Relaxed structures from a DFT study of these cases:
- a 2-atom Mo cluster on bare θ-TaN(0001), ending in Ta
- a single Mo adatom on bare θ-TaN(0001), ending in Ta
- a 3-atom Mo cluster on bare θ-TaN(0001), ending in Ta
- a 4-atom Mo cluster on bare θ-TaN(0001), ending in Ta
- a 5-atom Mo cluster on bare θ-TaN(0001), ending in Ta
- a 6-atom Mo cluster on bare θ-TaN(0001), ending in Ta

They can include metastable forms and reference structures, such as a clean host or a free molecule. Learned potentials proposed many of the starting structures, and made any amorphous part.

A slab (MoN36Ta48), relaxed in PBEsol with the first 36 atoms held:
85
Lattice="10.1499 0 0 -5.0749 8.79 0 0 0 27.1" pbc="T T F"
Ta 0 0 2
Ta 5.075 0 2
Ta 2.537 1.465 2
Ta 7.612 1.465 2
Ta 0 2.93 2
Ta 5.075 2.93 2
Ta -2.538 4.395 2
Ta 2.537 4.395 2
Ta 0 5.86 2
Ta 5.075 5.86 2
Ta -2.538 7.325 2
Ta 2.537 7.325 2
N 3.383 0 3.44
N 8.458 0 3.44
N 0.846 1.465 3.44
N 5.921 1.465 3.44
N -1.692 2.93 3.44
N 3.383 2.93 3.44
N 0.846 4.395 3.44
N 5.921 4.395 3.44
N -1.692 5.86 3.44
N 3.383 5.86 3.44
N -4.229 7.325 3.44
N 0.846 7.325 3.44
Ta 0 0 4.88
Ta 5.075 0 4.88
Ta 2.537 1.465 4.88
Ta 7.612 1.465 4.88
Ta 0 2.93 4.88
Ta 5.075 2.93 4.88
Ta -2.538 4.395 4.88
Ta 2.537 4.395 4.88
Ta 0 5.86 4.88
Ta 5.075 5.86 4.88
Ta -2.538 7.325 4.88
Ta 2.537 7.325 4.88
N 8.458 0 6.318
N 0.847 1.467 6.315
N 5.922 1.464 6.318
N 3.383 2.932 6.318
N 8.457 2.928 6.318
N 0.847 4.395 6.318
N 5.922 4.393 6.315
N -1.693 5.861 6.318
N 3.383 5.86 6.318
N -4.229 7.325 6.318
N 0.843 7.325 6.315
N -1.693 8.789 6.317
Ta 0.003 0.006 7.752
Ta 5.071 0 7.756
Ta 2.539 1.468 7.756
Ta 7.614 1.461 7.763
Ta 0.001 2.933 7.756
Ta 5.076 2.927 7.756
Ta -2.536 4.392 7.756
Ta 2.539 4.399 7.763
Ta -0.004 5.86 7.756
Ta 5.078 5.854 7.752
Ta -2.542 7.325 7.763
Ta 2.53 7.325 7.752
N 0.868 1.504 9.142
N 5.943 4.356 9.142
N 0.8 7.325 9.142
N 3.383 0.002 9.171
N 8.458 0 9.17
N 5.919 1.464 9.171
N -1.691 2.931 9.171
N 3.385 2.929 9.171
N 0.844 4.396 9.171
N -1.692 5.858 9.171
N 3.383 5.859 9.17
N -4.229 7.325 9.17
Ta 0.01 0.018 10.598
Ta 2.538 1.471 10.62
Ta 7.606 1.474 10.643
Ta 0.005 2.933 10.62
Ta 5.08 2.927 10.62
Ta 2.532 4.386 10.644
Ta 7.612 4.389 10.62
Ta 5.085 5.842 10.598
Ta -0.006 5.862 10.62
Ta -2.527 7.325 10.643
Ta 2.516 7.325 10.598
Ta -0.006 8.787 10.62
Mo 4.227 7.326 12.493

A slab (MoN36Ta48), relaxed in PBEsol with the first 36 atoms held:
85
Lattice="10.1499 0 0 -5.0749 8.79 0 0 0 27.1" pbc="T T F"
Ta 0 0 2
Ta 5.075 0 2
Ta 2.537 1.465 2
Ta 7.612 1.465 2
Ta 0 2.93 2
Ta 5.075 2.93 2
Ta -2.538 4.395 2
Ta 2.537 4.395 2
Ta 0 5.86 2
Ta 5.075 5.86 2
Ta -2.538 7.325 2
Ta 2.537 7.325 2
N 3.383 0 3.44
N 8.458 0 3.44
N 0.846 1.465 3.44
N 5.921 1.465 3.44
N -1.692 2.93 3.44
N 3.383 2.93 3.44
N 0.846 4.395 3.44
N 5.921 4.395 3.44
N -1.692 5.86 3.44
N 3.383 5.86 3.44
N -4.229 7.325 3.44
N 0.846 7.325 3.44
Ta 0 0 4.88
Ta 5.075 0 4.88
Ta 2.537 1.465 4.88
Ta 7.612 1.465 4.88
Ta 0 2.93 4.88
Ta 5.075 2.93 4.88
Ta -2.538 4.395 4.88
Ta 2.537 4.395 4.88
Ta 0 5.86 4.88
Ta 5.075 5.86 4.88
Ta -2.538 7.325 4.88
Ta 2.537 7.325 4.88
N 3.383 0 6.317
N 0.847 1.464 6.314
N 5.92 1.464 6.314
N -1.692 2.93 6.316
N 3.383 2.93 6.314
N 0.847 4.396 6.314
N 5.92 4.396 6.314
N -1.692 5.861 6.314
N 3.383 5.86 6.317
N -4.229 7.325 6.314
N 0.846 7.325 6.314
N 3.383 8.789 6.314
Ta 5.075 0.002 7.758
Ta 2.535 1.465 7.758
Ta 7.611 1.462 7.753
Ta 0.003 2.93 7.753
Ta 5.07 2.93 7.758
Ta -2.539 4.398 7.753
Ta 2.535 4.395 7.758
Ta 0.002 5.864 7.758
Ta 5.076 5.858 7.758
Ta -2.536 7.323 7.758
Ta 2.539 7.327 7.758
Ta -5.073 8.786 7.758
N 3.383 0 9.164
N 0.853 1.437 9.153
N 5.893 1.473 9.153
N -1.692 2.93 9.154
N 3.386 2.93 9.176
N 0.853 4.423 9.153
N 5.893 4.387 9.153
N -1.671 5.88 9.153
N 3.383 5.86 9.164
N -4.231 7.328 9.176
N 0.844 7.323 9.176
N 3.403 8.77 9.153
Ta -0.015 0.026 10.627
Ta 2.555 1.46 10.622
Ta 7.616 1.471 10.615
Ta -0.007 2.93 10.615
Ta 5.105 2.93 10.627
Ta -2.534 4.389 10.615
Ta 2.555 4.4 10.622
Ta -0.015 5.834 10.627
Ta 5.061 5.873 10.622
Ta -2.542 7.344 10.622
Ta 2.532 7.307 10.622
Ta -0.013 8.777 10.622
Mo -1.692 2.931 12.526

A slab (MoN36Ta48, net moment 5.8 μB), relaxed in r2SCAN+rVV10 with the first 36 atoms held:
85
Lattice="10.1499 0 0 -5.0749 8.79 0 0 0 27.1" pbc="T T F"
Ta 0 0 2
Ta 5.075 0 2
Ta 2.537 1.465 2
Ta 7.612 1.465 2
Ta 0 2.93 2
Ta 5.075 2.93 2
Ta -2.538 4.395 2
Ta 2.537 4.395 2
Ta 0 5.86 2
Ta 5.075 5.86 2
Ta -2.538 7.325 2
Ta 2.537 7.325 2
N 3.383 0 3.44
N 8.458 0 3.44
N 0.846 1.465 3.44
N 5.921 1.465 3.44
N -1.692 2.93 3.44
N 3.383 2.93 3.44
N 0.846 4.395 3.44
N 5.921 4.395 3.44
N -1.692 5.86 3.44
N 3.383 5.86 3.44
N -4.229 7.325 3.44
N 0.846 7.325 3.44
Ta 0 0 4.88
Ta 5.075 0 4.88
Ta 2.537 1.465 4.88
Ta 7.612 1.465 4.88
Ta 0 2.93 4.88
Ta 5.075 2.93 4.88
Ta -2.538 4.395 4.88
Ta 2.537 4.395 4.88
Ta 0 5.86 4.88
Ta 5.075 5.86 4.88
Ta -2.538 7.325 4.88
Ta 2.537 7.325 4.88
N 8.458 0 6.324
N 0.847 1.467 6.321
N 5.922 1.465 6.324
N 3.383 2.932 6.324
N 8.458 2.928 6.324
N 0.847 4.396 6.324
N 5.922 4.393 6.321
N -1.693 5.861 6.324
N 3.383 5.86 6.324
N -4.229 7.325 6.324
N 0.843 7.325 6.321
N -1.693 8.789 6.324
Ta 0.003 0.005 7.763
Ta 5.071 0 7.768
Ta 2.539 1.468 7.768
Ta 7.615 1.461 7.774
Ta 0.001 2.933 7.768
Ta 5.076 2.927 7.768
Ta -2.536 4.392 7.768
Ta 2.54 4.399 7.774
Ta -0.004 5.86 7.768
Ta 5.078 5.855 7.763
Ta -2.543 7.325 7.775
Ta 2.531 7.325 7.763
N 3.383 0.001 9.187
N 8.459 0 9.187
N 0.867 1.502 9.157
N 5.919 1.464 9.187
N -1.69 2.93 9.187
N 3.384 2.929 9.187
N 0.845 4.396 9.187
N 5.941 4.359 9.158
N -1.692 5.859 9.187
N 3.384 5.861 9.187
N 0.803 7.325 9.157
N 5.919 7.325 9.188
Ta 0.013 0.023 10.624
Ta 5.088 5.837 10.625
Ta 2.51 7.325 10.622
Ta 2.536 1.475 10.65
Ta 7.607 1.475 10.672
Ta 0.009 2.933 10.651
Ta 5.084 2.926 10.65
Ta 2.532 4.385 10.672
Ta 7.611 4.385 10.65
Ta -0.008 5.866 10.651
Ta -2.526 7.325 10.672
Ta -0.008 8.783 10.651
Mo 4.223 7.329 12.53

A slab (MoN36Ta48), relaxed in RPBE with the first 36 atoms held:
85
Lattice="10.1499 0 0 -5.0749 8.79 0 0 0 27.1" pbc="T T F"
Ta 0 0 2
Ta 5.075 0 2
Ta 2.537 1.465 2
Ta 7.612 1.465 2
Ta 0 2.93 2
Ta 5.075 2.93 2
Ta -2.538 4.395 2
Ta 2.537 4.395 2
Ta 0 5.86 2
Ta 5.075 5.86 2
Ta -2.538 7.325 2
Ta 2.537 7.325 2
N 3.383 0 3.44
N 8.458 0 3.44
N 0.846 1.465 3.44
N 5.921 1.465 3.44
N -1.692 2.93 3.44
N 3.383 2.93 3.44
N 0.846 4.395 3.44
N 5.921 4.395 3.44
N -1.692 5.86 3.44
N 3.383 5.86 3.44
N -4.229 7.325 3.44
N 0.846 7.325 3.44
Ta 0 0 4.88
Ta 5.075 0 4.88
Ta 2.537 1.465 4.88
Ta 7.612 1.465 4.88
Ta 0 2.93 4.88
Ta 5.075 2.93 4.88
Ta -2.538 4.395 4.88
Ta 2.537 4.395 4.88
Ta 0 5.86 4.88
Ta 5.075 5.86 4.88
Ta -2.538 7.325 4.88
Ta 2.537 7.325 4.88
N 8.458 0 6.346
N 0.847 1.467 6.344
N 5.922 1.465 6.346
N 3.383 2.932 6.346
N 8.457 2.928 6.346
N 0.847 4.395 6.346
N 5.922 4.393 6.344
N -1.693 5.861 6.346
N 3.383 5.86 6.346
N -4.229 7.325 6.346
N 0.843 7.325 6.344
N -1.693 8.789 6.346
Ta 0.002 0.004 7.808
Ta 5.072 0 7.811
Ta 2.539 1.468 7.811
Ta 7.614 1.461 7.818
Ta 0.001 2.933 7.811
Ta 5.076 2.927 7.811
Ta -2.536 4.393 7.811
Ta 2.54 4.399 7.818
Ta -0.003 5.86 7.811
Ta 5.077 5.856 7.808
Ta -2.542 7.325 7.818
Ta 2.532 7.325 7.808
N 0.866 1.5 9.225
N 5.94 4.36 9.225
N 0.806 7.325 9.225
N 3.384 0.001 9.255
N 8.458 0.001 9.255
N 5.919 1.465 9.255
N -1.691 2.931 9.255
N 3.384 2.929 9.255
N 0.844 4.395 9.255
N -1.691 5.859 9.255
N 3.383 5.859 9.255
N -4.229 7.325 9.255
Ta 0.011 0.02 10.715
Ta 2.537 1.471 10.732
Ta 0.005 2.932 10.733
Ta 5.08 2.928 10.733
Ta 7.612 4.389 10.733
Ta 5.086 5.841 10.715
Ta -0.005 5.863 10.733
Ta 2.514 7.325 10.714
Ta -0.005 8.787 10.733
Ta 7.605 1.477 10.759
Ta 2.53 4.383 10.759
Ta -2.523 7.325 10.758
Mo 4.228 7.326 12.654

A slab (Mo2N36Ta48), relaxed in PBEsol with the first 36 atoms held:
86
Lattice="10.1499 0 0 -5.0749 8.79 0 0 0 27.1" pbc="T T F"
Ta 0 0 2
Ta 5.075 0 2
Ta 2.537 1.465 2
Ta 7.612 1.465 2
Ta 0 2.93 2
Ta 5.075 2.93 2
Ta -2.538 4.395 2
Ta 2.537 4.395 2
Ta 0 5.86 2
Ta 5.075 5.86 2
Ta -2.538 7.325 2
Ta 2.537 7.325 2
N 3.383 0 3.44
N 8.458 0 3.44
N 0.846 1.465 3.44
N 5.921 1.465 3.44
N -1.692 2.93 3.44
N 3.383 2.93 3.44
N 0.846 4.395 3.44
N 5.921 4.395 3.44
N -1.692 5.86 3.44
N 3.383 5.86 3.44
N -4.229 7.325 3.44
N 0.846 7.325 3.44
Ta 0 0 4.88
Ta 5.075 0 4.88
Ta 2.537 1.465 4.88
Ta 7.612 1.465 4.88
Ta 0 2.93 4.88
Ta 5.075 2.93 4.88
Ta -2.538 4.395 4.88
Ta 2.537 4.395 4.88
Ta 0 5.86 4.88
Ta 5.075 5.86 4.88
Ta -2.538 7.325 4.88
Ta 2.537 7.325 4.88
N 3.383 0.002 6.316
N 8.457 0.002 6.316
N 0.846 1.467 6.317
N 5.921 1.466 6.317
N 3.383 2.931 6.317
N 8.456 2.929 6.319
N 0.845 4.394 6.317
N 5.923 4.393 6.319
N -1.692 5.858 6.319
N 3.384 5.859 6.315
N -4.229 7.325 6.313
N 0.845 7.326 6.318
Ta 2.541 7.325 7.75
Ta 5.074 0.005 7.755
Ta 10.148 0.001 7.752
Ta 2.537 1.465 7.758
Ta 7.612 1.467 7.763
Ta -0.002 2.929 7.758
Ta 5.076 2.928 7.761
Ta -2.536 4.394 7.765
Ta 2.537 4.393 7.757
Ta 0.001 5.858 7.755
Ta 5.075 5.857 7.752
Ta -2.541 7.324 7.751
N 3.36 0.008 9.155
N 8.47 0.018 9.158
N 0.843 1.468 9.166
N 5.926 1.476 9.171
N 3.379 2.936 9.178
N 8.454 2.925 9.186
N 0.857 4.367 9.162
N 5.922 4.392 9.169
N 3.4 5.836 9.156
N -1.694 5.853 9.175
N 0.852 7.335 9.159
N 5.896 7.324 9.151
Ta 0.01 0.015 10.614
Ta 7.614 1.441 10.642
Ta 2.517 1.487 10.627
Ta -0.008 2.922 10.627
Ta 5.077 2.951 10.629
Ta 2.555 4.402 10.628
Ta 7.609 4.382 10.648
Ta 0.036 5.851 10.623
Ta 5.101 5.851 10.616
Ta -2.553 7.336 10.593
Ta 2.549 7.311 10.6
Ta -0.006 8.787 10.632
Mo -1.035 6.944 12.705
Mo 1.047 7.67 12.699

A slab (Mo2N36Ta48, net moment 3.8 μB), relaxed in r2SCAN+rVV10 with the first 36 atoms held:
86
Lattice="10.1499 0 0 -5.0749 8.79 0 0 0 27.1" pbc="T T F"
Ta 0 0 2
Ta 5.075 0 2
Ta 2.537 1.465 2
Ta 7.612 1.465 2
Ta 0 2.93 2
Ta 5.075 2.93 2
Ta -2.538 4.395 2
Ta 2.537 4.395 2
Ta 0 5.86 2
Ta 5.075 5.86 2
Ta -2.538 7.325 2
Ta 2.537 7.325 2
N 3.383 0 3.44
N 8.458 0 3.44
N 0.846 1.465 3.44
N 5.921 1.465 3.44
N -1.692 2.93 3.44
N 3.383 2.93 3.44
N 0.846 4.395 3.44
N 5.921 4.395 3.44
N -1.692 5.86 3.44
N 3.383 5.86 3.44
N -4.229 7.325 3.44
N 0.846 7.325 3.44
Ta 0 0 4.88
Ta 5.075 0 4.88
Ta 2.537 1.465 4.88
Ta 7.612 1.465 4.88
Ta 0 2.93 4.88
Ta 5.075 2.93 4.88
Ta -2.538 4.395 4.88
Ta 2.537 4.395 4.88
Ta 0 5.86 4.88
Ta 5.075 5.86 4.88
Ta -2.538 7.325 4.88
Ta 2.537 7.325 4.88
N 3.383 0.002 6.321
N 8.457 0.002 6.321
N 0.846 1.466 6.323
N 5.921 1.466 6.323
N 3.383 2.93 6.323
N 8.457 2.93 6.324
N 0.845 4.394 6.322
N 5.922 4.393 6.324
N -1.691 5.858 6.324
N 3.384 5.859 6.32
N -4.23 7.325 6.318
N 0.845 7.326 6.323
Ta 5.073 0.005 7.766
Ta 10.148 0.001 7.764
Ta 2.537 1.465 7.77
Ta 7.612 1.467 7.774
Ta -0.002 2.929 7.77
Ta 5.076 2.928 7.772
Ta -2.536 4.394 7.777
Ta 2.537 4.393 7.768
Ta 0.001 5.858 7.767
Ta 5.075 5.857 7.764
Ta -2.541 7.324 7.762
Ta 2.541 7.325 7.761
N 3.359 0.006 9.171
N 8.47 0.017 9.175
N 0.844 1.468 9.184
N 5.927 1.477 9.185
N 3.379 2.936 9.195
N 8.455 2.926 9.202
N 0.856 4.369 9.178
N 5.922 4.392 9.187
N 3.399 5.837 9.171
N -1.694 5.853 9.192
N 0.851 7.333 9.177
N 5.897 7.323 9.166
Ta 0.013 0.013 10.645
Ta 5.1 5.852 10.646
Ta -2.555 7.335 10.619
Ta 2.554 7.31 10.625
Ta 5.072 0.001 10.653
Ta 7.616 1.441 10.671
Ta 2.515 1.488 10.658
Ta -0.007 2.924 10.657
Ta 5.075 2.953 10.66
Ta 2.554 4.402 10.655
Ta 7.609 4.378 10.677
Ta 0.037 5.849 10.655
Mo -1.035 6.974 12.737
Mo 1.05 7.72 12.73

A slab (Mo2N36Ta48), relaxed in RPBE with the first 36 atoms held:
86
Lattice="10.1499 0 0 -5.0749 8.79 0 0 0 27.1" pbc="T T F"
Ta 0 0 2
Ta 5.075 0 2
Ta 2.537 1.465 2
Ta 7.612 1.465 2
Ta 0 2.93 2
Ta 5.075 2.93 2
Ta -2.538 4.395 2
Ta 2.537 4.395 2
Ta 0 5.86 2
Ta 5.075 5.86 2
Ta -2.538 7.325 2
Ta 2.537 7.325 2
N 3.383 0 3.44
N 8.458 0 3.44
N 0.846 1.465 3.44
N 5.921 1.465 3.44
N -1.692 2.93 3.44
N 3.383 2.93 3.44
N 0.846 4.395 3.44
N 5.921 4.395 3.44
N -1.692 5.86 3.44
N 3.383 5.86 3.44
N -4.229 7.325 3.44
N 0.846 7.325 3.44
Ta 0 0 4.88
Ta 5.075 0 4.88
Ta 2.537 1.465 4.88
Ta 7.612 1.465 4.88
Ta 0 2.93 4.88
Ta 5.075 2.93 4.88
Ta -2.538 4.395 4.88
Ta 2.537 4.395 4.88
Ta 0 5.86 4.88
Ta 5.075 5.86 4.88
Ta -2.538 7.325 4.88
Ta 2.537 7.325 4.88
N 3.384 0.001 6.344
N 8.457 0.002 6.344
N 0.846 1.466 6.345
N 5.921 1.465 6.346
N 3.383 2.93 6.345
N 8.457 2.93 6.347
N 0.845 4.395 6.346
N 5.922 4.393 6.347
N -1.692 5.858 6.347
N 3.384 5.859 6.344
N -4.229 7.325 6.341
N 0.845 7.326 6.346
Ta -0.002 0.001 7.806
Ta 5.074 0.004 7.812
Ta 2.537 1.465 7.812
Ta 7.612 1.466 7.818
Ta -0.002 2.929 7.813
Ta 5.076 2.928 7.816
Ta -2.536 4.394 7.821
Ta 2.537 4.394 7.811
Ta 0 5.859 7.812
Ta 5.076 5.858 7.806
Ta -2.54 7.324 7.807
Ta 2.54 7.326 7.805
N 3.362 0.007 9.239
N 8.47 0.015 9.241
N 0.844 1.468 9.249
N 0.854 4.372 9.246
N 3.399 5.839 9.238
N 0.852 7.333 9.248
N 5.9 7.324 9.233
N 5.923 1.473 9.255
N 3.379 2.936 9.261
N 8.454 2.925 9.27
N 5.922 4.392 9.254
N -1.694 5.854 9.261
Ta 0.011 0.012 10.726
Ta 2.517 1.488 10.739
Ta -0.008 2.924 10.739
Ta 5.076 2.948 10.742
Ta 2.554 4.4 10.738
Ta 0.032 5.849 10.745
Ta 5.1 5.853 10.728
Ta -2.552 7.336 10.71
Ta 2.554 7.309 10.714
Ta 7.614 1.443 10.755
Ta 7.608 4.378 10.762
Ta -0.006 8.787 10.75
Mo -1.037 6.949 12.879
Mo 1.06 7.687 12.871

A slab (Mo3N36Ta48), relaxed in PBEsol with the first 36 atoms held:
87
Lattice="10.1499 0 0 -5.0749 8.79 0 0 0 27.1" pbc="T T F"
Ta 0 0 2
Ta 5.075 0 2
Ta 2.537 1.465 2
Ta 7.612 1.465 2
Ta 0 2.93 2
Ta 5.075 2.93 2
Ta -2.538 4.395 2
Ta 2.537 4.395 2
Ta 0 5.86 2
Ta 5.075 5.86 2
Ta -2.538 7.325 2
Ta 2.537 7.325 2
N 3.383 0 3.44
N 8.458 0 3.44
N 0.846 1.465 3.44
N 5.921 1.465 3.44
N -1.692 2.93 3.44
N 3.383 2.93 3.44
N 0.846 4.395 3.44
N 5.921 4.395 3.44
N -1.692 5.86 3.44
N 3.383 5.86 3.44
N -4.229 7.325 3.44
N 0.846 7.325 3.44
Ta 0 0 4.88
Ta 5.075 0 4.88
Ta 2.537 1.465 4.88
Ta 7.612 1.465 4.88
Ta 0 2.93 4.88
Ta 5.075 2.93 4.88
Ta -2.538 4.395 4.88
Ta 2.537 4.395 4.88
Ta 0 5.86 4.88
Ta 5.075 5.86 4.88
Ta -2.538 7.325 4.88
Ta 2.537 7.325 4.88
N 3.386 0.002 6.316
N 8.456 0.001 6.32
N 0.846 1.466 6.315
N 5.922 1.466 6.321
N 3.385 2.929 6.317
N 8.455 2.93 6.32
N 0.843 4.394 6.315
N 5.922 4.391 6.316
N -1.692 5.857 6.315
N 3.38 5.86 6.315
N -4.227 7.328 6.313
N 0.847 7.326 6.316
Ta 5.078 5.862 7.737
Ta -2.531 7.327 7.748
Ta 0 0.007 7.752
Ta 5.078 0.001 7.759
Ta 2.54 1.467 7.758
Ta 7.611 1.464 7.769
Ta -0.004 2.93 7.756
Ta 5.078 2.926 7.767
Ta 2.532 4.392 7.751
Ta 7.609 4.392 7.763
Ta -0.003 5.86 7.754
Ta 2.534 7.324 7.76
N 3.37 5.85 9.144
N -4.206 7.358 9.13
N 3.402 0.02 9.159
N 8.456 0.003 9.186
N 0.854 1.486 9.163
N 5.925 1.461 9.186
N 3.384 2.913 9.173
N 8.45 2.932 9.185
N 0.815 4.393 9.151
N 5.922 4.381 9.166
N -1.681 5.841 9.167
N 0.83 7.323 9.165
Ta 0.036 0.012 10.631
Ta 2.552 1.439 10.63
Ta 7.603 1.467 10.649
Ta -0.023 2.919 10.623
Ta -2.522 4.398 10.643
Ta 2.501 4.374 10.609
Ta 0.004 5.832 10.622
Ta 5.09 5.88 10.569
Ta -2.516 7.345 10.609
Ta 2.534 7.272 10.649
Ta 0.033 8.781 10.625
Ta 5.049 2.939 10.655
Mo 4.015 5.127 12.602
Mo -4.034 7.043 12.745
Mo 4.002 7.819 12.76

A slab (Mo3N36Ta48), relaxed in PBEsol with the first 36 atoms held:
87
Lattice="10.1499 0 0 -5.0749 8.79 0 0 0 27.1" pbc="T T F"
Ta 0 0 2
Ta 5.075 0 2
Ta 2.537 1.465 2
Ta 7.612 1.465 2
Ta 0 2.93 2
Ta 5.075 2.93 2
Ta -2.538 4.395 2
Ta 2.537 4.395 2
Ta 0 5.86 2
Ta 5.075 5.86 2
Ta -2.538 7.325 2
Ta 2.537 7.325 2
N 3.383 0 3.44
N 8.458 0 3.44
N 0.846 1.465 3.44
N 5.921 1.465 3.44
N -1.692 2.93 3.44
N 3.383 2.93 3.44
N 0.846 4.395 3.44
N 5.921 4.395 3.44
N -1.692 5.86 3.44
N 3.383 5.86 3.44
N -4.229 7.325 3.44
N 0.846 7.325 3.44
Ta 0 0 4.88
Ta 5.075 0 4.88
Ta 2.537 1.465 4.88
Ta 7.612 1.465 4.88
Ta 0 2.93 4.88
Ta 5.075 2.93 4.88
Ta -2.538 4.395 4.88
Ta 2.537 4.395 4.88
Ta 0 5.86 4.88
Ta 5.075 5.86 4.88
Ta -2.538 7.325 4.88
Ta 2.537 7.325 4.88
N 0.848 1.46 6.313
N 5.918 1.464 6.315
N 3.385 2.93 6.314
N 8.453 2.931 6.313
N 0.846 4.4 6.316
N 5.923 4.397 6.318
N -1.692 5.862 6.32
N 3.385 5.862 6.315
N -4.228 7.325 6.319
N 0.843 7.324 6.32
N -1.692 8.789 6.317
N 3.383 8.788 6.316
Ta 7.605 1.465 7.75
Ta -0.002 2.928 7.733
Ta 2.54 4.399 7.75
Ta 2.544 1.461 7.754
Ta 5.074 2.933 7.755
Ta -2.539 4.399 7.762
Ta -0.002 5.862 7.768
Ta 5.077 5.864 7.761
Ta -2.535 7.324 7.769
Ta 2.536 7.327 7.757
Ta -0.004 8.788 7.76
Ta 5.075 8.783 7.757
N 0.867 1.435 9.138
N 8.43 2.941 9.143
N 5.894 1.467 9.155
N 3.402 2.939 9.154
N 0.848 4.406 9.155
N 5.929 4.402 9.178
N -1.701 5.861 9.193
N 3.391 5.882 9.161
N -4.223 7.316 9.178
N 0.849 7.329 9.175
N -1.689 8.787 9.183
N 3.36 8.78 9.165
Ta -0.003 2.89 10.549
Ta 7.582 1.448 10.601
Ta 2.534 1.504 10.635
Ta 5.107 2.945 10.623
Ta -2.522 4.403 10.65
Ta 2.565 4.413 10.607
Ta 5.105 5.849 10.626
Ta 2.503 7.298 10.622
Ta 0.005 8.785 10.625
Ta 0.028 5.824 10.674
Ta -2.537 7.333 10.65
Ta 5.058 8.786 10.66
Mo 0.976 3.82 12.59
Mo -1.06 1.838 12.745
Mo 1.051 1.085 12.769

A slab (Mo3N36Ta48, net moment 4 μB), relaxed in r2SCAN+rVV10 with the first 36 atoms held:
87
Lattice="10.1499 0 0 -5.0749 8.79 0 0 0 27.1" pbc="T T F"
Ta 0 0 2
Ta 5.075 0 2
Ta 2.537 1.465 2
Ta 7.612 1.465 2
Ta 0 2.93 2
Ta 5.075 2.93 2
Ta -2.538 4.395 2
Ta 2.537 4.395 2
Ta 0 5.86 2
Ta 5.075 5.86 2
Ta -2.538 7.325 2
Ta 2.537 7.325 2
N 3.383 0 3.44
N 8.458 0 3.44
N 0.846 1.465 3.44
N 5.921 1.465 3.44
N -1.692 2.93 3.44
N 3.383 2.93 3.44
N 0.846 4.395 3.44
N 5.921 4.395 3.44
N -1.692 5.86 3.44
N 3.383 5.86 3.44
N -4.229 7.325 3.44
N 0.846 7.325 3.44
Ta 0 0 4.88
Ta 5.075 0 4.88
Ta 2.537 1.465 4.88
Ta 7.612 1.465 4.88
Ta 0 2.93 4.88
Ta 5.075 2.93 4.88
Ta -2.538 4.395 4.88
Ta 2.537 4.395 4.88
Ta 0 5.86 4.88
Ta 5.075 5.86 4.88
Ta -2.538 7.325 4.88
Ta 2.537 7.325 4.88
N 3.386 0.002 6.322
N 8.456 0.001 6.326
N 0.846 1.466 6.322
N 5.922 1.466 6.326
N 3.385 2.929 6.324
N 8.455 2.931 6.325
N 0.843 4.394 6.321
N 5.922 4.391 6.322
N -1.692 5.857 6.321
N 3.38 5.86 6.321
N -4.227 7.328 6.319
N 0.847 7.326 6.322
Ta 5.077 5.861 7.75
Ta 0 0.006 7.764
Ta 5.078 0.001 7.769
Ta 2.54 1.467 7.769
Ta 7.612 1.464 7.779
Ta -0.004 2.93 7.767
Ta 5.077 2.927 7.778
Ta 2.532 4.392 7.763
Ta 7.609 4.393 7.775
Ta -0.003 5.86 7.765
Ta -2.531 7.327 7.759
Ta 2.535 7.325 7.773
N -4.208 7.355 9.148
N 3.402 0.019 9.176
N 8.456 0.004 9.204
N 0.853 1.486 9.18
N 5.925 1.46 9.201
N 3.384 2.913 9.192
N 8.45 2.934 9.203
N 0.816 4.393 9.167
N 5.921 4.382 9.186
N -1.68 5.843 9.184
N 3.37 5.85 9.164
N 0.831 7.323 9.182
Ta 2.493 4.366 10.636
Ta 0.009 5.834 10.648
Ta 5.091 5.881 10.597
Ta -2.511 7.345 10.633
Ta 0.034 0.017 10.657
Ta 2.547 1.435 10.661
Ta 7.598 1.472 10.675
Ta -0.025 2.923 10.654
Ta 5.052 2.925 10.682
Ta -2.52 4.399 10.674
Ta 2.533 7.28 10.678
Ta 0.035 8.78 10.655
Mo 4.058 5.059 12.627
Mo -4.009 7.039 12.777
Mo 4.022 7.817 12.796
